Relaxed structures: ZrGe2 on AlP(001)

The contact is strained to fit the semiconductor's face, in one or more orientations, and the learned potential PET-MAD chose the terminations. DFT then relaxed each cell, with the semiconductor's middle held.

A periodic cell with two interfaces (Al32Ge24P36Zr16), relaxed in r2SCAN:
108
Lattice="7.7385 0 0 0 7.7385 0 -1.9351 3.0528 36.0129" pbc="T T T"
P 0 1.935 0.684
P 3.869 1.935 0.684
P 0 5.804 0.684
P 3.869 5.804 0.684
Al 1.935 1.935 2.052
Al 5.804 1.935 2.052
Al 1.935 5.804 2.052
Al 5.804 5.804 2.052
P 1.935 3.869 3.42
P 5.804 3.869 3.42
P 1.935 7.738 3.42
P 5.804 7.738 3.42
Al 0 3.869 4.788
Al 3.869 3.869 4.788
Al 0 7.738 4.788
Al 3.869 7.738 4.788
P 0 1.948 6.146
P 3.87 1.948 6.146
P 0 5.769 6.164
P 3.87 5.769 6.164
Al 1.935 1.946 7.509
Al 5.804 1.946 7.509
Al 1.935 5.698 7.538
Al 5.804 5.698 7.538
P 1.935 7.699 8.754
P 5.804 7.699 8.754
P 1.935 3.792 9.022
P 5.804 3.792 9.022
Al 0.001 7.757 10.09
Al 3.87 7.757 10.09
Al 0 3.72 10.437
Al 3.869 3.72 10.437
P 0 5.933 11.576
P 3.87 5.933 11.576
P 0.001 1.627 11.785
P 3.87 1.627 11.785
Zr 1.935 7.635 12.82
Zr 5.805 7.635 12.82
Zr 0.001 4.611 13.762
Zr 3.87 4.611 13.762
Ge 1.935 2.5 14.076
Ge 5.805 2.5 14.076
Ge 0.001 7.453 14.846
Ge 3.87 7.453 14.846
Ge 1.936 5.745 15.262
Ge 5.805 5.745 15.262
Ge 0.001 2.852 15.88
Ge 3.87 2.852 15.88
Zr 1.936 8.552 16.512
Zr 5.805 8.552 16.512
Zr 0.001 5.477 17.282
Zr 3.87 5.477 17.282
Ge 1.935 3.375 17.814
Ge 5.805 3.375 17.814
Ge 0.001 8.327 18.524
Ge 3.87 8.327 18.524
Ge 1.935 6.629 18.913
Ge 5.804 6.629 18.913
Ge 0.001 3.792 19.603
Ge 3.87 3.792 19.603
Zr 1.936 9.45 20.211
Zr 5.805 9.45 20.211
Zr 0 6.391 20.908
Zr 3.869 6.391 20.908
Ge 1.935 4.302 21.503
Ge 5.804 4.302 21.503
Ge 0.001 9.19 22.275
Ge 3.87 9.19 22.275
Ge 1.935 7.429 22.569
Ge 5.804 7.429 22.569
Ge 0.001 4.666 23.26
Ge 3.87 4.666 23.26
Zr 1.936 2.689 23.809
Zr 5.805 2.689 23.809
Zr 0 7.16 24.554
Zr 3.869 7.16 24.554
P 1.934 5.101 25.435
P 5.804 5.101 25.435
P 1.934 8.755 25.839
P 5.804 8.755 25.839
Al 0 5.037 26.963
Al 3.869 5.037 26.963
Al 0 8.838 27.237
Al 3.869 8.838 27.237
P 0 3.127 28.43
P 3.869 3.127 28.43
P 0 6.869 28.519
P 3.869 6.869 28.519
Al 1.934 3.073 29.829
Al 5.803 3.073 29.829
Al 1.934 6.908 29.872
Al 5.803 6.908 29.872
P 1.934 4.987 31.225
P 5.803 4.987 31.225
P 1.934 8.857 31.225
P 5.803 8.857 31.225
Al -0.001 4.987 32.593
Al 3.869 4.987 32.593
Al -0.001 8.857 32.593
Al 3.869 8.857 32.593
P -0.001 3.053 33.961
P 3.869 3.053 33.961
P -0.001 6.922 33.961
P 3.869 6.922 33.961
Al 1.934 3.053 35.329
Al 5.803 3.053 35.329
Al 1.934 6.922 35.329
Al 5.803 6.922 35.329

A periodic cell with two interfaces (Al45Ge30P50Zr21), relaxed in r2SCAN:
146
Lattice="3.8692 7.7385 0 -7.7385 3.8692 0 0.5659 2.0576 39.343" pbc="T T T"
P 0 1.935 0.684
P -3.869 5.804 0.684
P 0 5.804 0.684
P -3.869 9.673 0.684
P 0 9.673 0.684
Al -1.935 1.935 2.052
Al -5.804 5.804 2.052
Al -1.935 5.804 2.052
Al 1.935 5.804 2.052
Al -1.935 9.673 2.052
P -5.804 3.869 3.42
P -1.935 3.869 3.42
P -5.804 7.738 3.42
P -1.935 7.738 3.42
P 1.935 7.738 3.42
Al -3.869 3.869 4.788
Al 0 3.869 4.788
Al -3.869 7.738 4.788
Al 0 7.738 4.788
Al -3.869 11.608 4.788
P -0.003 5.792 6.103
P -3.82 9.686 6.138
P -0.046 1.937 6.163
P -3.902 5.785 6.193
P 0.02 9.686 6.184
Al 1.946 5.791 7.417
Al -1.9 5.761 7.499
Al -1.938 1.929 7.607
Al -5.889 5.803 7.556
Al -1.908 9.739 7.562
P -1.901 7.728 8.779
P -5.779 7.803 8.845
P 1.876 7.619 8.869
P -5.899 3.925 9.017
P -1.869 3.881 8.995
Al -3.803 7.454 10.141
Al -3.868 4.503 10.185
Al 0.144 4.121 10.347
Al -0.068 7.657 10.269
Al -4.046 11.134 10.335
P -3.447 9.197 11.834
P -0.599 5.885 11.919
P 1.281 2.858 12.188
P -3.946 3.604 12.286
P 2.377 8.261 12.251
Zr -3.703 6.219 12.913
Zr -0.287 8.669 12.959
Zr -1.217 3.162 13.097
Zr 1.846 5.554 13.063
Zr -2.844 11.795 13.094
Ge -2.404 4.804 15.149
Ge -2.026 7.475 15.054
Ge -4.722 7.854 15.143
Ge -1.642 10.175 15.144
Ge -0.083 1.688 15.237
Ge 0.306 4.389 15.195
Ge -5.116 5.174 15.185
Ge 0.695 7.098 15.178
Ge 1.09 9.795 15.202
Ge -4.335 10.583 15.205
Zr -3.963 3.616 17.342
Zr -0.864 5.951 17.339
Zr -3.176 9.017 17.33
Zr -6.268 6.708 17.37
Zr 2.225 8.271 17.383
Ge -1.25 3.243 18.049
Ge 1.851 5.551 18.042
Ge -0.481 8.649 18.047
Ge -2.796 11.731 18.043
Ge -3.561 6.32 18.052
Ge 0.299 4.395 19.813
Ge -5.116 5.157 19.808
Ge -2.015 7.484 19.824
Ge 1.07 9.814 19.815
Ge -4.337 10.576 19.816
Zr -0.09 1.687 20.511
Zr -2.418 4.777 20.519
Zr 0.689 7.1 20.51
Zr -4.72 7.865 20.491
Zr -1.624 10.192 20.514
Ge 1.855 5.542 22.644
Ge -1.26 3.234 22.693
Ge -3.978 3.636 22.729
Ge -0.866 5.948 22.682
Ge -3.572 6.337 22.688
Ge -6.274 6.718 22.668
Ge 2.239 8.266 22.7
Ge -0.456 8.648 22.731
Ge -3.161 9.016 22.682
Ge -2.771 11.742 22.688
Zr 0.328 4.409 24.777
Zr -2.032 7.434 24.844
Zr -4.299 10.55 24.758
Zr -5.13 5.254 24.882
Zr 1.092 9.862 24.886
P -0.062 1.683 25.695
P -2.508 4.927 25.739
P 0.802 6.942 25.686
P -4.848 7.938 25.716
P -1.603 10.036 25.975
Al 1.649 5.41 27.391
Zr 2.384 8.076 27.466
Al -3.721 5.785 27.631
Al -3.418 9.734 27.61
Al -6.511 5.788 27.705
Al 0.143 9.919 27.677
P 0.625 3.895 28.924
P -3.272 7.772 28.955
P -3.387 3.993 29.133
P 0.517 7.959 29.141
P -3.3 11.67 29.12
Al -1.34 3.974 30.331
Al -5.219 7.841 30.364
Al -1.417 7.828 30.439
Al 2.455 7.907 30.546
Al -1.371 11.7 30.543
P -5.241 5.948 31.819
P -1.36 5.881 31.772
P 2.491 5.901 31.783
P -1.401 9.747 31.846
P 2.525 9.855 31.831
Al 0.578 2.068 33.199
Al -3.291 5.919 33.172
Al 0.56 5.918 33.171
Al -3.33 9.792 33.194
Al 0.564 9.799 33.183
P -3.303 3.992 34.555
P 0.566 3.992 34.555
P -3.303 7.861 34.555
P 0.566 7.861 34.555
P -3.303 11.731 34.555
Al -1.369 3.992 35.923
Al -5.238 7.861 35.923
Al -1.369 7.861 35.923
Al 2.501 7.861 35.923
Al -1.369 11.731 35.923
P -5.238 5.927 37.291
P -1.369 5.927 37.291
P 2.501 5.927 37.291
P -1.369 9.796 37.291
P 2.501 9.796 37.291
Al 0.566 2.058 38.659
Al -3.303 5.927 38.659
Al 0.566 5.927 38.659
Al -3.303 9.796 38.659
Al 0.566 9.796 38.659
